Relaxed structures from a DFT study of an adlayer of atomic Cl on Ru(0001)

They can include metastable forms and reference structures, such as a clean host or a free molecule. Learned potentials proposed many of the starting structures, and made any amorphous part.

A slab (Cl12Ru64), relaxed in rev-vdW-DF2 with the first 32 atoms held:
76
Lattice="10.8425 0 0 -5.4212 9.3898 0 0 0 22.5" pbc="T T F"
Ru 0 1.565 6
Ru 2.711 1.565 6
Ru 5.421 1.565 6
Ru 8.132 1.565 6
Ru -1.355 3.912 6
Ru 1.355 3.912 6
Ru 4.066 3.912 6
Ru 6.777 3.912 6
Ru -2.711 6.26 6
Ru 0 6.26 6
Ru 2.711 6.26 6
Ru 5.421 6.26 6
Ru -4.066 8.607 6
Ru -1.355 8.607 6
Ru 1.355 8.607 6
Ru 4.066 8.607 6
Ru 1.355 0.783 8.138
Ru 4.066 0.783 8.138
Ru 6.777 0.783 8.138
Ru 9.487 0.783 8.138
Ru 0 3.13 8.138
Ru 2.711 3.13 8.138
Ru 5.421 3.13 8.138
Ru 8.132 3.13 8.138
Ru -1.355 5.477 8.138
Ru 1.355 5.477 8.138
Ru 4.066 5.477 8.138
Ru 6.777 5.477 8.138
Ru -2.711 7.825 8.138
Ru 0 7.825 8.138
Ru 2.711 7.825 8.138
Ru 5.421 7.825 8.138
Ru 0.001 1.56 10.278
Ru 2.714 1.563 10.266
Ru 5.422 1.561 10.278
Ru 8.135 1.563 10.266
Ru -1.353 3.912 10.276
Ru 1.36 3.914 10.278
Ru 4.068 3.911 10.276
Ru 6.781 3.914 10.278
Ru -2.71 6.255 10.278
Ru 0.004 6.258 10.266
Ru 2.711 6.255 10.278
Ru 5.425 6.258 10.266
Ru -4.064 8.606 10.276
Ru -1.351 8.609 10.278
Ru 1.357 8.607 10.276
Ru 4.07 8.609 10.278
Ru 1.353 0.779 12.33
Ru 6.774 0.779 12.33
Ru 2.712 3.134 12.331
Ru 8.134 3.134 12.331
Ru -1.358 5.474 12.331
Ru 4.064 5.474 12.33
Ru 0.002 7.829 12.331
Ru 5.423 7.829 12.331
Ru 4.082 0.773 12.358
Ru 9.504 0.773 12.359
Ru 0.003 3.128 12.378
Ru 5.424 3.128 12.379
Ru 1.372 5.468 12.358
Ru 6.793 5.468 12.359
Ru -2.708 7.823 12.378
Ru 2.713 7.823 12.378
Cl 2.716 1.561 14.201
Cl 8.137 1.561 14.201
Cl -2.709 4.694 14.242
Cl 2.712 4.694 14.242
Cl 0.005 6.256 14.201
Cl 5.426 6.256 14.201
Cl -5.419 9.388 14.242
Cl 0.002 9.388 14.242
Cl 0.002 3.128 14.704
Cl 5.423 3.128 14.706
Cl -2.708 7.823 14.704
Cl 2.712 7.822 14.704

A slab (Cl12Ru64), relaxed in rev-vdW-DF2 with the first 32 atoms held:
76
Lattice="10.8425 0 0 -5.4212 9.3898 0 0 0 22.5" pbc="T T F"
Ru 0 1.565 6
Ru 2.711 1.565 6
Ru 5.421 1.565 6
Ru 8.132 1.565 6
Ru -1.355 3.912 6
Ru 1.355 3.912 6
Ru 4.066 3.912 6
Ru 6.777 3.912 6
Ru -2.711 6.26 6
Ru 0 6.26 6
Ru 2.711 6.26 6
Ru 5.421 6.26 6
Ru -4.066 8.607 6
Ru -1.355 8.607 6
Ru 1.355 8.607 6
Ru 4.066 8.607 6
Ru 1.355 0.783 8.138
Ru 4.066 0.783 8.138
Ru 6.777 0.783 8.138
Ru 9.487 0.783 8.138
Ru 0 3.13 8.138
Ru 2.711 3.13 8.138
Ru 5.421 3.13 8.138
Ru 8.132 3.13 8.138
Ru -1.355 5.477 8.138
Ru 1.355 5.477 8.138
Ru 4.066 5.477 8.138
Ru 6.777 5.477 8.138
Ru -2.711 7.825 8.138
Ru 0 7.825 8.138
Ru 2.711 7.825 8.138
Ru 5.421 7.825 8.138
Ru -1.35 3.913 10.225
Ru 0.012 1.559 10.265
Ru 2.715 1.563 10.29
Ru 5.423 1.562 10.297
Ru 8.14 1.557 10.271
Ru 1.359 3.915 10.265
Ru 4.07 3.922 10.289
Ru 6.774 3.917 10.271
Ru 5.415 6.249 10.271
Ru -2.708 6.27 10.266
Ru 0.009 6.256 10.265
Ru 2.711 6.255 10.276
Ru -4.064 8.604 10.259
Ru -1.355 8.607 10.295
Ru 1.368 8.602 10.29
Ru 4.054 8.601 10.271
Ru 1.348 0.755 12.349
Ru 0 3.122 12.305
Ru 2.707 3.141 12.34
Ru 8.141 3.133 12.301
Ru -1.358 5.475 12.296
Ru 0.008 7.811 12.337
Ru 5.42 7.821 12.289
Ru 4.075 0.791 12.4
Ru 6.798 0.785 12.351
Ru 9.488 0.775 12.369
Ru 5.433 3.146 12.353
Ru 1.346 5.469 12.374
Ru 4.075 5.486 12.393
Ru 6.777 5.474 12.371
Ru -2.74 7.827 12.371
Ru 2.718 7.829 12.393
Cl 1.216 2.325 14.241
Cl -1.337 3.917 14.168
Cl -1.444 6.928 14.239
Cl 6.943 2.433 14.255
Cl 4.023 2.487 14.279
Cl -4.226 8.507 14.257
Cl 0.075 9.291 14.27
Cl 4.122 5.424 14.65
Cl 9.541 0.904 14.677
Cl 1.197 5.385 14.67
Cl 6.91 5.445 14.68
Cl 2.671 7.914 14.65

A slab (Cl13Ru64), relaxed in rev-vdW-DF2 with the first 32 atoms held:
77
Lattice="10.8425 0 0 -5.4212 9.3898 0 0 0 22.5" pbc="T T F"
Ru 0 1.565 6
Ru 2.711 1.565 6
Ru 5.421 1.565 6
Ru 8.132 1.565 6
Ru -1.355 3.912 6
Ru 1.355 3.912 6
Ru 4.066 3.912 6
Ru 6.777 3.912 6
Ru -2.711 6.26 6
Ru 0 6.26 6
Ru 2.711 6.26 6
Ru 5.421 6.26 6
Ru -4.066 8.607 6
Ru -1.355 8.607 6
Ru 1.355 8.607 6
Ru 4.066 8.607 6
Ru 1.355 0.783 8.138
Ru 4.066 0.783 8.138
Ru 6.777 0.783 8.138
Ru 9.487 0.783 8.138
Ru 0 3.13 8.138
Ru 2.711 3.13 8.138
Ru 5.421 3.13 8.138
Ru 8.132 3.13 8.138
Ru -1.355 5.477 8.138
Ru 1.355 5.477 8.138
Ru 4.066 5.477 8.138
Ru 6.777 5.477 8.138
Ru -2.711 7.825 8.138
Ru 0 7.825 8.138
Ru 2.711 7.825 8.138
Ru 5.421 7.825 8.138
Ru 8.133 1.564 10.205
Ru 0.009 1.568 10.261
Ru 2.712 1.572 10.288
Ru 5.416 1.569 10.261
Ru -1.343 3.911 10.26
Ru 1.365 3.913 10.282
Ru 4.064 3.913 10.282
Ru 6.77 3.915 10.261
Ru -2.709 6.264 10.3
Ru 0.011 6.253 10.289
Ru 2.715 6.252 10.283
Ru 5.416 6.255 10.288
Ru -4.059 8.603 10.296
Ru -1.358 8.604 10.3
Ru 1.362 8.598 10.26
Ru 4.067 8.598 10.261
Ru 1.345 0.801 12.348
Ru 6.783 0.784 12.278
Ru 9.483 0.785 12.287
Ru 8.134 3.123 12.278
Ru -1.343 5.454 12.345
Ru 0.027 7.827 12.345
Ru 5.4 7.824 12.347
Ru 4.077 0.805 12.351
Ru -0.005 3.123 12.372
Ru 2.712 3.133 12.403
Ru 5.436 3.122 12.373
Ru 1.356 5.477 12.401
Ru 4.064 5.475 12.403
Ru 6.763 5.457 12.351
Ru -2.709 7.824 12.45
Ru 2.714 7.833 12.372
Cl 8.132 1.565 14.141
Cl 5.593 0.1 14.238
Cl 10.666 0.102 14.245
Cl 8.132 4.496 14.238
Cl 2.709 0.205 14.288
Cl -1.181 6.942 14.279
Cl 6.598 6.942 14.287
Cl -0.176 3.029 14.669
Cl 2.71 3.001 14.657
Cl 5.597 3.029 14.671
Cl 1.241 5.544 14.656
Cl 4.177 5.543 14.657
Cl 2.71 8.027 14.669

A slab (Cl13Ru64), relaxed in rev-vdW-DF2 with the first 32 atoms held:
77
Lattice="10.8425 0 0 -5.4212 9.3898 0 0 0 22.5" pbc="T T F"
Ru 0 1.565 6
Ru 2.711 1.565 6
Ru 5.421 1.565 6
Ru 8.132 1.565 6
Ru -1.355 3.912 6
Ru 1.355 3.912 6
Ru 4.066 3.912 6
Ru 6.777 3.912 6
Ru -2.711 6.26 6
Ru 0 6.26 6
Ru 2.711 6.26 6
Ru 5.421 6.26 6
Ru -4.066 8.607 6
Ru -1.355 8.607 6
Ru 1.355 8.607 6
Ru 4.066 8.607 6
Ru 1.355 0.783 8.138
Ru 4.066 0.783 8.138
Ru 6.777 0.783 8.138
Ru 9.487 0.783 8.138
Ru 0 3.13 8.138
Ru 2.711 3.13 8.138
Ru 5.421 3.13 8.138
Ru 8.132 3.13 8.138
Ru -1.355 5.477 8.138
Ru 1.355 5.477 8.138
Ru 4.066 5.477 8.138
Ru 6.777 5.477 8.138
Ru -2.711 7.825 8.138
Ru 0 7.825 8.138
Ru 2.711 7.825 8.138
Ru 5.421 7.825 8.138
Ru 0.005 6.261 10.248
Ru 2.711 6.259 10.248
Ru 1.357 8.603 10.248
Ru 0.01 1.559 10.29
Ru 2.709 1.56 10.29
Ru 5.411 1.567 10.264
Ru 8.149 1.565 10.264
Ru -1.347 3.897 10.264
Ru 1.36 3.9 10.283
Ru 4.065 3.9 10.265
Ru 6.781 3.91 10.28
Ru -2.718 6.268 10.264
Ru 5.432 6.267 10.265
Ru -4.063 8.611 10.29
Ru -1.362 8.611 10.28
Ru 4.079 8.609 10.283
Ru 6.777 0.788 12.278
Ru 5.412 3.126 12.34
Ru 8.142 3.124 12.342
Ru -1.361 5.474 12.278
Ru 1.359 5.46 12.341
Ru 4.073 5.473 12.29
Ru 6.776 5.487 12.34
Ru -0.014 7.833 12.336
Ru 2.727 7.831 12.341
Ru 1.355 0.783 12.432
Ru 4.074 0.779 12.389
Ru 9.481 0.781 12.387
Ru -0.002 3.136 12.388
Ru 2.714 3.136 12.389
Ru -2.703 7.82 12.388
Ru 5.418 7.819 12.389
Cl 6.778 2.239 14.214
Cl -2.614 4.751 14.217
Cl 5.324 4.753 14.228
Cl -0.09 6.209 14.19
Cl 2.802 6.209 14.203
Cl 1.356 8.714 14.193
Cl 1.357 0.783 14.658
Cl 4.281 0.785 14.668
Cl 9.274 0.784 14.667
Cl -0.105 3.317 14.667
Cl 2.815 3.317 14.666
Cl -2.603 7.641 14.668
Cl 5.313 7.644 14.666

A slab (Cl13Ru64), relaxed in rev-vdW-DF2 with the first 32 atoms held:
77
Lattice="10.8425 0 0 -5.4212 9.3898 0 0 0 22.5" pbc="T T F"
Ru 0 1.565 6
Ru 2.711 1.565 6
Ru 5.421 1.565 6
Ru 8.132 1.565 6
Ru -1.355 3.912 6
Ru 1.355 3.912 6
Ru 4.066 3.912 6
Ru 6.777 3.912 6
Ru -2.711 6.26 6
Ru 0 6.26 6
Ru 2.711 6.26 6
Ru 5.421 6.26 6
Ru -4.066 8.607 6
Ru -1.355 8.607 6
Ru 1.355 8.607 6
Ru 4.066 8.607 6
Ru 1.355 0.783 8.138
Ru 4.066 0.783 8.138
Ru 6.777 0.783 8.138
Ru 9.487 0.783 8.138
Ru 0 3.13 8.138
Ru 2.711 3.13 8.138
Ru 5.421 3.13 8.138
Ru 8.132 3.13 8.138
Ru -1.355 5.477 8.138
Ru 1.355 5.477 8.138
Ru 4.066 5.477 8.138
Ru 6.777 5.477 8.138
Ru -2.711 7.825 8.138
Ru 0 7.825 8.138
Ru 2.711 7.825 8.138
Ru 5.421 7.825 8.138
Ru 4.066 8.607 10.205
Ru 0.011 1.564 10.26
Ru 2.72 1.566 10.283
Ru 5.419 1.567 10.282
Ru 8.125 1.568 10.261
Ru -1.355 3.917 10.299
Ru 1.366 3.906 10.29
Ru 4.07 3.905 10.282
Ru 6.771 3.908 10.289
Ru -2.703 6.257 10.297
Ru -0.002 6.257 10.3
Ru 2.717 6.25 10.26
Ru 5.423 6.252 10.261
Ru -4.057 8.611 10.261
Ru -1.353 8.615 10.289
Ru 1.35 8.612 10.26
Ru 9.488 0.776 12.278
Ru 0.01 3.107 12.345
Ru 1.382 5.478 12.347
Ru 6.756 5.478 12.348
Ru -2.721 7.845 12.349
Ru 2.717 7.827 12.279
Ru 5.417 7.829 12.287
Ru 1.349 0.778 12.372
Ru 4.067 0.786 12.403
Ru 6.789 0.774 12.373
Ru 2.711 3.131 12.401
Ru 5.419 3.128 12.403
Ru 8.116 3.111 12.353
Ru -1.355 5.478 12.446
Ru 4.07 5.486 12.373
Ru 0.011 7.847 12.35
Cl 4.065 8.608 14.143
Cl 9.48 2.149 14.238
Cl 1.531 7.138 14.239
Cl 6.603 7.151 14.246
Cl 0.171 4.593 14.279
Cl 7.951 4.598 14.289
Cl -1.354 7.248 14.288
Cl 1.176 0.69 14.669
Cl 4.062 0.654 14.658
Cl 6.948 0.677 14.671
Cl 2.596 3.2 14.658
Cl 5.534 3.195 14.658
Cl 4.071 5.681 14.67

A slab (Cl13Ru64), relaxed in rev-vdW-DF2 with the first 32 atoms held:
77
Lattice="10.8425 0 0 -5.4212 9.3898 0 0 0 22.5" pbc="T T F"
Ru 0 1.565 6
Ru 2.711 1.565 6
Ru 5.421 1.565 6
Ru 8.132 1.565 6
Ru -1.355 3.912 6
Ru 1.355 3.912 6
Ru 4.066 3.912 6
Ru 6.777 3.912 6
Ru -2.711 6.26 6
Ru 0 6.26 6
Ru 2.711 6.26 6
Ru 5.421 6.26 6
Ru -4.066 8.607 6
Ru -1.355 8.607 6
Ru 1.355 8.607 6
Ru 4.066 8.607 6
Ru 1.355 0.783 8.138
Ru 4.066 0.783 8.138
Ru 6.777 0.783 8.138
Ru 9.487 0.783 8.138
Ru 0 3.13 8.138
Ru 2.711 3.13 8.138
Ru 5.421 3.13 8.138
Ru 8.132 3.13 8.138
Ru -1.355 5.477 8.138
Ru 1.355 5.477 8.138
Ru 4.066 5.477 8.138
Ru 6.777 5.477 8.138
Ru -2.711 7.825 8.138
Ru 0 7.825 8.138
Ru 2.711 7.825 8.138
Ru 5.421 7.825 8.138
Ru -2.713 6.258 10.242
Ru 0.009 6.255 10.243
Ru -1.354 8.611 10.242
Ru 0.002 1.565 10.274
Ru 2.718 1.568 10.281
Ru 5.417 1.569 10.278
Ru 8.133 1.565 10.275
Ru -1.352 3.908 10.253
Ru 1.367 3.913 10.283
Ru 4.069 3.911 10.29
Ru 6.771 3.914 10.278
Ru 2.716 6.25 10.282
Ru 5.422 6.252 10.281
Ru -4.067 8.608 10.251
Ru 1.361 8.607 10.253
Ru 4.066 8.606 10.274
Ru 1.372 0.779 12.338
Ru 6.753 0.776 12.334
Ru 0.014 3.145 12.346
Ru 8.126 3.154 12.334
Ru -1.356 5.495 12.274
Ru -2.696 7.816 12.283
Ru -0.016 7.818 12.274
Ru 2.704 7.806 12.345
Ru 5.433 7.812 12.338
Ru 4.065 0.776 12.37
Ru 2.715 3.133 12.405
Ru 5.422 3.129 12.404
Ru 1.349 5.482 12.372
Ru 4.066 5.473 12.405
Ru 6.782 5.481 12.37
Ru 9.493 0.779 12.456
Cl -1.353 4.104 14.208
Cl -1.355 7.043 14.168
Cl -3.896 8.507 14.221
Cl 1.189 8.514 14.209
Cl 0.187 1.67 14.288
Cl 7.96 1.665 14.263
Cl 4.067 8.393 14.288
Cl 4.066 0.582 14.672
Cl 2.606 3.068 14.663
Cl 5.541 3.06 14.664
Cl 1.182 5.58 14.676
Cl 4.069 5.599 14.663
Cl 6.953 5.574 14.672
